Relaxed structures from a DFT study of S on As's site at the perfect screw dislocation in GaAs (F-43m)

They can include metastable forms and reference structures, such as a clean host or a free molecule. Learned potentials proposed many of the starting structures, and made any amorphous part.

The defect in the dipole's cell (As287Ga288S, net moment 1 μB), relaxed in r2SCAN:
576
Lattice="21.2493 -19.6576 2.0034 20.655 19.6576 -2.0062 0 0 16.0337" pbc="T T T"
Ga 30.107 10.229 -0.971
As 13.839 9.354 -0.762
As 27.778 9.456 -0.758
Ga 13.838 6.898 -0.686
As 25.469 6.176 -0.563
Ga 16.155 10.181 -0.602
Ga 23.125 10.26 -0.568
As 16.153 12.636 -0.568
Ga 25.431 13.558 -0.593
As 18.511 6.123 -0.508
Ga 20.822 6.964 -0.489
As 20.812 9.42 -0.531
As 23.116 12.717 -0.507
Ga 18.463 13.477 -0.476
Ga 18.54 3.671 -0.364
As 18.44 15.931 -0.329
Ga 20.739 16.785 -0.296
Ga 33.832 0.339 0.018
Ga 40.714 0.401 0.017
As 20.653 19.235 -0.036
Ga 5.788 0.483 0.112
As 25.699 -3.655 0.383
Ga 14.122 -2.956 0.38
As 5.688 2.923 0.384
Ga 35.99 3.623 0.446
Ga 28.012 -2.806 0.47
Ga 29.956 0.577 0.48
As 33.691 2.761 0.641
Ga 8.003 3.697 0.618
As 11.853 -3.884 0.692
As 8.009 6.163 0.731
As 30.408 -6.939 0.831
Ga 11.811 -6.3 0.772
Ga 31.288 6.952 0.908
As 10.336 9.401 0.976
As 31.293 9.411 0.984
As 9.46 -6.972 1.12
Ga 10.329 6.94 1.058
Ga 32.723 -6.155 1.198
As 28.938 6.264 1.224
Ga 12.67 10.166 1.205
As 32.713 -3.681 1.281
As 12.727 2.785 1.327
Ga 28.946 3.845 1.309
Ga 26.617 10.278 1.289
As 15.017 6.093 1.365
Ga 24.303 6.997 1.447
As 17.325 9.378 1.419
As 24.297 9.453 1.42
As 26.617 12.74 1.362
Ga 14.988 13.441 1.429
Ga 7.041 -2.768 1.527
Ga 15.031 3.635 1.515
As 21.991 6.155 1.523
Ga 17.333 6.922 1.472
Ga 19.638 10.216 1.473
As 19.627 12.671 1.523
Ga 21.937 13.514 1.521
As 4.74 -3.64 1.585
Ga 35.039 -2.934 1.591
As 26.661 2.907 1.588
As 10.712 -0.568 1.659
As 19.71 2.85 1.677
Ga 22.012 3.699 1.663
As 21.902 15.967 1.679
Ga 12.946 0.369 1.915
Ga 26.589 0.438 1.899
As 17.501 -0.453 2.018
As 34.977 -0.492 1.99
As 24.326 -0.398 1.984
Ga 2.278 0.438 2.002
Ga 19.793 0.403 1.961
Ga 37.27 0.379 2.036
As 6.957 -0.333 2.095
As 20.003 -16.807 2.292
Ga 22.307 -15.954 2.307
As 22.194 -3.692 2.284
Ga 17.57 -2.904 2.271
Ga 24.494 -2.837 2.319
As 22.283 -13.499 2.444
As 19.922 -6.988 2.44
Ga 22.232 -6.144 2.442
As 15.269 -3.753 2.401
As 37.183 2.82 2.396
Ga 4.533 3.731 2.406
Ga 17.63 -12.739 2.494
Ga 24.595 -12.661 2.516
As 17.621 -10.282 2.543
As 24.593 -10.203 2.544
Ga 19.934 -9.443 2.491
Ga 15.28 -6.207 2.537
As 15.316 -13.575 2.597
As 26.912 -6.902 2.601
As 29.267 -3.618 2.602
Ga 10.612 -2.915 2.612
Ga 26.907 -9.358 2.675
As 9.175 3.013 2.72
Ga 12.967 -9.479 2.759
As 12.97 -7.029 2.773
Ga 29.242 -6.091 2.775
Ga 32.488 3.655 2.76
As 32.477 6.116 2.846
Ga 29.96 0.658 3.044
Ga 30.112 10.249 3.041
Ga 9.075 0.608 3.067
As 11.523 6.107 3.132
As 33.928 -7.043 3.193
Ga 8.289 -6.101 3.188
Ga 11.524 3.64 3.227
Ga 31.571 -2.905 3.326
As 30.128 3.063 3.283
Ga 13.844 6.911 3.331
Ga 27.773 7.024 3.279
As 13.837 9.369 3.259
As 27.781 9.475 3.271
As 8.315 -3.629 3.362
As 25.463 6.191 3.449
Ga 16.157 10.183 3.409
Ga 23.123 10.252 3.441
As 16.153 12.638 3.445
Ga 25.428 13.547 3.409
As 18.504 6.112 3.501
Ga 20.817 6.956 3.518
As 20.809 9.412 3.477
As 23.114 12.708 3.499
Ga 18.463 13.479 3.537
As 36.234 -3.763 3.571
Ga 3.546 -2.833 3.649
As 16.217 2.812 3.582
Ga 18.529 3.656 3.647
Ga 25.48 3.737 3.569
Ga 38.532 -2.909 3.698
As 23.178 2.89 3.688
As 18.437 15.934 3.687
Ga 20.735 16.789 3.72
As 27.86 -0.336 3.905
As 38.486 -0.458 3.972
As 3.384 -0.394 3.99
As 20.945 -0.425 3.993
Ga 16.265 0.373 3.964
Ga 23.215 0.442 3.963
Ga 40.768 0.403 4.014
As 20.649 19.238 4.005
As 13.937 -0.482 4.067
Ga 5.652 0.44 4.074
Ga 33.91 0.377 4.08
As 23.479 -16.771 4.287
Ga 18.835 -15.994 4.334
As 18.734 -3.727 4.29
Ga 21.033 -2.873 4.259
As 31.668 -0.56 4.306
Ga 18.761 -6.18 4.438
As 25.688 -3.639 4.386
Ga 14.079 -2.927 4.387
Ga 27.991 -2.774 4.445
As 5.708 2.908 4.394
As 18.805 -13.538 4.476
As 25.761 -13.473 4.526
Ga 21.116 -12.695 4.458
As 21.106 -10.239 4.497
Ga 23.42 -9.399 4.532
As 16.453 -7.021 4.528
As 23.41 -6.942 4.471
Ga 35.995 3.636 4.462
Ga 14.148 -12.757 4.647
Ga 16.459 -9.475 4.565
Ga 25.724 -6.098 4.559
Ga 28.075 -12.654 4.696
As 14.147 -10.306 4.715
As 28.076 -10.201 4.701
As 11.745 -3.662 4.678
As 33.689 2.791 4.655
Ga 7.997 3.833 4.679
As 30.413 -6.968 4.841
Ga 11.76 -6.147 4.773
As 7.987 6.255 4.754
Ga 30.403 -9.423 4.928
Ga 31.281 6.947 4.914
As 10.339 9.412 4.986
As 31.288 9.406 4.989
As 9.452 -6.945 5.137
Ga 10.334 6.955 5.065
Ga 32.765 -6.298 5.182
As 32.811 -3.881 5.242
As 28.952 6.192 5.245
Ga 12.669 10.175 5.24
Ga 26.604 10.29 5.305
As 12.721 2.735 5.367
Ga 28.936 3.737 5.365
As 15.013 6.074 5.378
As 17.325 9.373 5.429
As 24.292 9.45 5.433
As 26.601 12.741 5.378
Ga 14.988 13.44 5.445
Ga 7.06 -2.81 5.502
Ga 15.029 3.609 5.536
As 21.986 6.157 5.534
Ga 17.329 6.914 5.483
Ga 24.296 6.994 5.463
Ga 19.64 10.214 5.482
As 19.633 12.671 5.531
Ga 21.944 13.517 5.529
As 4.747 -3.657 5.585
Ga 35.08 -2.959 5.585
As 26.63 2.929 5.59
Ga 9.039 0.556 5.673
As 19.709 2.851 5.686
Ga 22.012 3.703 5.673
As 21.914 15.973 5.685
Ga 19.777 0.402 5.948
Ga 26.684 0.487 5.866
As 17.496 -0.46 5.971
As 35.141 -0.511 5.952
As 6.83 -0.389 6.026
As 24.397 -0.381 5.983
Ga 37.383 0.376 6.027
Ga 12.851 0.329 6.131
Ga 2.285 0.439 6.056
As 20.014 -16.807 6.301
Ga 22.314 -15.958 6.313
As 22.203 -3.684 6.299
Ga 17.561 -2.908 6.268
Ga 24.503 -2.823 6.334
As 15.262 -3.76 6.383
As 37.2 2.81 6.395
Ga 4.532 3.73 6.39
As 22.289 -13.503 6.452
Ga 17.633 -12.732 6.506
Ga 24.599 -12.662 6.526
Ga 19.938 -9.437 6.503
As 19.927 -6.982 6.454
Ga 15.278 -6.214 6.534
Ga 22.238 -6.138 6.454
As 15.32 -13.565 6.615
As 17.625 -10.276 6.557
As 24.589 -10.208 6.552
As 26.899 -6.93 6.601
As 29.219 -3.659 6.574
Ga 12.962 -9.48 6.736
Ga 26.907 -9.387 6.677
As 12.96 -7.026 6.721
As 9.17 2.87 6.653
Ga 29.219 -6.117 6.77
Ga 10.61 -3.015 6.826
Ga 32.436 3.642 6.783
As 31.647 -0.596 6.878
As 32.46 6.107 6.855
Ga 31.56 -3.024 7.117
As 10.696 -0.59 7.083
As 11.507 6.104 7.136
Ga 30.106 10.235 7.05
As 33.923 -7.034 7.245
Ga 8.269 -6.107 7.211
Ga 11.48 3.641 7.203
As 30.116 2.892 7.316
Ga 13.838 6.894 7.339
Ga 27.77 7.022 7.268
As 13.841 9.35 7.269
As 27.776 9.468 7.271
As 8.272 -3.65 7.403
Ga 16.156 10.178 7.419
Ga 25.432 13.557 7.428
As 18.512 6.123 7.513
As 25.464 6.183 7.46
Ga 20.822 6.964 7.532
As 20.812 9.419 7.489
Ga 23.126 10.26 7.452
As 16.154 12.634 7.456
As 23.116 12.717 7.513
Ga 18.464 13.475 7.545
As 36.23 -3.766 7.594
As 16.242 2.817 7.601
Ga 25.482 3.728 7.608
Ga 38.524 -2.911 7.716
Ga 3.562 -2.827 7.653
As 23.176 2.889 7.699
Ga 18.541 3.671 7.658
As 18.439 15.928 7.695
Ga 20.738 16.784 7.725
As 27.749 -0.391 7.93
Ga 33.796 0.321 7.864
As 38.455 -0.464 8.024
As 3.487 -0.383 8.011
As 20.929 -0.419 7.995
Ga 16.427 0.38 7.971
Ga 23.223 0.439 7.953
Ga 40.734 0.401 8.047
As 20.654 19.232 7.997
As 14.187 -0.504 8.056
Ga 5.79 0.483 8.132
Ga 29.953 0.566 8.2
As 23.476 -16.768 8.303
Ga 18.843 -15.989 8.341
As 18.722 -3.72 8.297
Ga 21.024 -2.868 8.266
Ga 18.752 -6.176 8.447
As 25.691 -3.657 8.394
Ga 14.123 -2.955 8.399
As 5.689 2.924 8.403
As 18.811 -13.537 8.483
As 25.765 -13.471 8.539
Ga 21.12 -12.696 8.464
As 21.109 -10.242 8.505
Ga 23.422 -9.402 8.542
As 16.441 -7.015 8.538
As 23.41 -6.948 8.481
Ga 27.999 -2.805 8.461
Ga 35.978 3.604 8.45
Ga 16.448 -9.472 8.575
Ga 25.724 -6.11 8.565
As 33.669 2.73 8.622
Ga 8.004 3.698 8.636
Ga 14.131 -12.747 8.657
Ga 28.072 -12.631 8.741
As 14.126 -10.284 8.723
As 28.076 -10.182 8.727
As 11.854 -3.882 8.71
As 8.01 6.165 8.749
As 30.405 -6.95 8.843
Ga 11.812 -6.298 8.791
Ga 30.409 -9.413 8.94
Ga 31.286 6.952 8.927
As 10.335 9.406 8.995
As 31.291 9.41 9.002
As 9.46 -6.968 9.139
Ga 10.33 6.944 9.077
Ga 32.721 -6.173 9.187
As 32.729 -3.7 9.223
As 28.946 6.236 9.243
Ga 12.663 10.187 9.226
As 12.727 2.786 9.346
Ga 28.966 3.809 9.33
Ga 26.617 10.279 9.317
As 15.017 6.093 9.389
As 17.325 9.379 9.441
As 24.297 9.454 9.441
As 26.617 12.741 9.385
Ga 14.979 13.454 9.443
Ga 7.042 -2.768 9.546
Ga 15.03 3.635 9.536
As 21.992 6.155 9.545
Ga 17.333 6.923 9.492
Ga 24.303 6.998 9.472
Ga 19.638 10.217 9.493
As 19.626 12.672 9.543
Ga 21.936 13.514 9.541
As 4.741 -3.64 9.605
Ga 35.046 -2.932 9.583
As 26.67 2.901 9.597
As 10.712 -0.568 9.676
As 19.712 2.85 9.699
Ga 22.015 3.699 9.687
As 21.9 15.966 9.699
As 34.894 -0.493 9.918
Ga 12.945 0.37 9.934
Ga 26.631 0.432 9.924
As 17.503 -0.453 10.042
As 24.356 -0.394 10.003
Ga 2.278 0.438 10.027
Ga 19.796 0.403 9.991
Ga 37.217 0.367 10.024
As 6.958 -0.332 10.114
As 20.008 -16.807 10.315
Ga 22.311 -15.952 10.327
As 22.2 -3.691 10.302
Ga 17.571 -2.905 10.291
Ga 24.502 -2.834 10.34
As 15.27 -3.753 10.42
As 37.161 2.805 10.407
Ga 4.534 3.733 10.425
As 22.285 -13.498 10.463
Ga 17.624 -12.746 10.51
Ga 24.597 -12.659 10.534
Ga 19.933 -9.445 10.508
As 19.923 -6.989 10.458
Ga 22.234 -6.143 10.46
As 15.308 -13.588 10.61
As 17.62 -10.287 10.56
As 24.596 -10.2 10.562
As 26.916 -6.897 10.614
Ga 15.28 -6.207 10.556
As 29.261 -3.611 10.597
Ga 10.612 -2.914 10.63
Ga 26.91 -9.354 10.691
Ga 30.088 0.551 10.724
As 9.176 3.014 10.738
Ga 12.966 -9.48 10.779
As 12.97 -7.03 10.791
Ga 29.248 -6.086 10.785
Ga 32.474 3.638 10.755
As 32.476 6.099 10.856
Ga 9.076 0.609 11.085
As 11.523 6.112 11.149
Ga 30.113 10.243 11.061
As 33.912 -7.014 11.213
Ga 8.29 -6.101 11.208
Ga 31.582 -2.91 11.221
Ga 11.524 3.643 11.245
As 30.158 2.938 11.268
Ga 13.84 6.922 11.349
Ga 27.787 6.998 11.299
As 13.831 9.385 11.277
As 27.786 9.457 11.291
As 8.316 -3.63 11.381
Ga 16.152 10.193 11.425
Ga 25.427 13.549 11.427
As 18.504 6.113 11.519
As 25.47 6.183 11.467
Ga 20.816 6.957 11.537
As 20.808 9.413 11.495
Ga 23.122 10.252 11.46
As 16.143 12.649 11.461
As 23.114 12.708 11.518
As 36.211 -3.749 11.588
As 16.218 2.811 11.6
Ga 25.496 3.728 11.584
Ga 18.455 13.485 11.553
Ga 38.514 -2.906 11.714
Ga 3.545 -2.833 11.667
As 23.191 2.886 11.707
Ga 18.529 3.657 11.666
As 18.424 15.94 11.703
Ga 20.725 16.79 11.736
S 31.667 -0.662 11.927
As 27.988 -0.327 11.88
As 38.431 -0.457 11.98
As 3.386 -0.394 12.011
As 20.968 -0.424 12.015
Ga 33.806 0.316 12.034
Ga 16.263 0.372 11.983
Ga 23.249 0.437 11.989
Ga 40.729 0.4 12.029
As 20.633 19.239 12.013
As 13.935 -0.483 12.085
Ga 5.653 0.441 12.094
As 23.48 -16.77 12.307
Ga 18.819 -16.002 12.349
As 18.739 -3.728 12.308
Ga 21.04 -2.873 12.278
As 25.708 -3.633 12.4
Ga 14.078 -2.928 12.405
As 5.71 2.909 12.412
As 18.797 -13.546 12.493
As 25.763 -13.47 12.544
Ga 21.111 -12.699 12.475
As 21.105 -10.241 12.514
Ga 23.421 -9.397 12.549
As 16.454 -7.025 12.545
As 23.416 -6.939 12.488
Ga 18.762 -6.182 12.456
Ga 28.013 -2.753 12.457
Ga 35.954 3.593 12.478
Ga 16.456 -9.48 12.582
Ga 25.733 -6.092 12.576
Ga 14.144 -12.769 12.661
Ga 28.077 -12.647 12.714
As 14.146 -10.316 12.732
As 28.079 -10.193 12.718
As 11.745 -3.664 12.696
As 33.632 2.735 12.659
Ga 7.998 3.837 12.696
Ga 11.759 -6.15 12.792
As 7.988 6.259 12.771
Ga 30.404 -9.408 12.945
As 30.41 -6.949 12.857
Ga 31.284 6.927 12.931
As 10.338 9.423 13.003
As 31.289 9.391 13.005
Ga 10.334 6.963 13.082
As 9.452 -6.95 13.155
Ga 32.746 -6.22 13.192
As 32.763 -3.782 13.247
As 28.971 6.13 13.253
Ga 12.66 10.208 13.25
Ga 26.606 10.285 13.316
As 12.72 2.735 13.383
Ga 28.978 3.653 13.376
As 15.012 6.075 13.39
As 17.323 9.376 13.442
As 24.294 9.446 13.448
As 26.601 12.738 13.393
Ga 7.061 -2.81 13.519
As 21.987 6.155 13.549
Ga 17.328 6.917 13.497
Ga 24.299 6.989 13.477
Ga 19.638 10.217 13.497
As 19.63 12.674 13.544
Ga 14.977 13.455 13.462
Ga 21.942 13.519 13.544
As 4.747 -3.656 13.603
Ga 35.055 -2.935 13.606
As 26.651 2.916 13.606
Ga 15.027 3.61 13.55
Ga 9.04 0.557 13.69
As 19.712 2.85 13.701
Ga 22.016 3.702 13.686
As 21.912 15.975 13.698
Ga 26.788 0.48 13.867
As 17.499 -0.462 13.985
As 35.018 -0.496 13.982
As 6.832 -0.389 14.043
As 24.468 -0.379 13.999
Ga 19.782 0.4 13.96
Ga 37.295 0.363 14.031
Ga 12.849 0.329 14.148
Ga 2.274 0.439 14.068
As 20.001 -16.81 14.316
Ga 22.305 -15.961 14.329
As 22.216 -3.682 14.316
Ga 17.561 -2.91 14.283
As 15.262 -3.763 14.4
Ga 24.521 -2.822 14.35
As 37.178 2.803 14.413
Ga 4.53 3.731 14.405
As 22.286 -13.505 14.468
Ga 17.617 -12.75 14.523
Ga 24.598 -12.661 14.542
Ga 19.933 -9.444 14.52
As 19.928 -6.985 14.47
Ga 22.241 -6.139 14.47
As 15.3 -13.597 14.63
As 17.618 -10.289 14.574
As 24.592 -10.205 14.569
As 26.907 -6.919 14.621
Ga 15.277 -6.217 14.55
As 29.231 -3.627 14.601
Ga 26.91 -9.378 14.694
As 12.959 -7.032 14.738
As 9.17 2.871 14.669
Ga 12.96 -9.488 14.752
Ga 29.226 -6.089 14.791
Ga 10.609 -3.016 14.842
Ga 32.421 3.611 14.827
As 32.459 6.084 14.875
As 10.695 -0.59 15.099
As 11.507 6.106 15.15
Ga 8.268 -6.109 15.227
Ga 31.558 -2.953 15.185
Ga 11.48 3.642 15.218
As 33.903 -6.991 15.256
Ga 27.778 7.006 15.262
As 8.272 -3.652 15.419
As 31.699 -0.555 15.388
As 30.118 2.847 15.392
As 36.209 -3.751 15.614
As 16.241 2.816 15.613
Ga 25.488 3.721 15.62
Ga 38.509 -2.904 15.735
Ga 3.56 -2.825 15.667
As 23.18 2.886 15.71
Ga 23.238 0.435 15.949
As 38.426 -0.457 16.022
As 3.484 -0.381 16.021
As 20.939 -0.42 16.001
As 27.791 -0.387 16.001
Ga 16.426 0.38 15.983
As 14.186 -0.505 16.07
As 23.472 -16.768 16.317
As 18.724 -3.721 16.312
Ga 21.026 -2.869 16.278
Ga 18.825 -15.997 16.356
As 18.803 -13.543 16.499
Ga 21.114 -12.7 16.479
As 21.107 -10.245 16.522
As 23.411 -6.948 16.498
Ga 18.752 -6.177 16.462
As 25.764 -13.471 16.555
Ga 16.445 -9.476 16.591
Ga 23.42 -9.403 16.558
As 16.44 -7.018 16.554
Ga 25.725 -6.108 16.584
Ga 14.126 -12.759 16.674
As 14.124 -10.293 16.739
As 28.077 -10.179 16.744
Ga 28.072 -12.629 16.757
Ga 30.409 -9.404 16.959
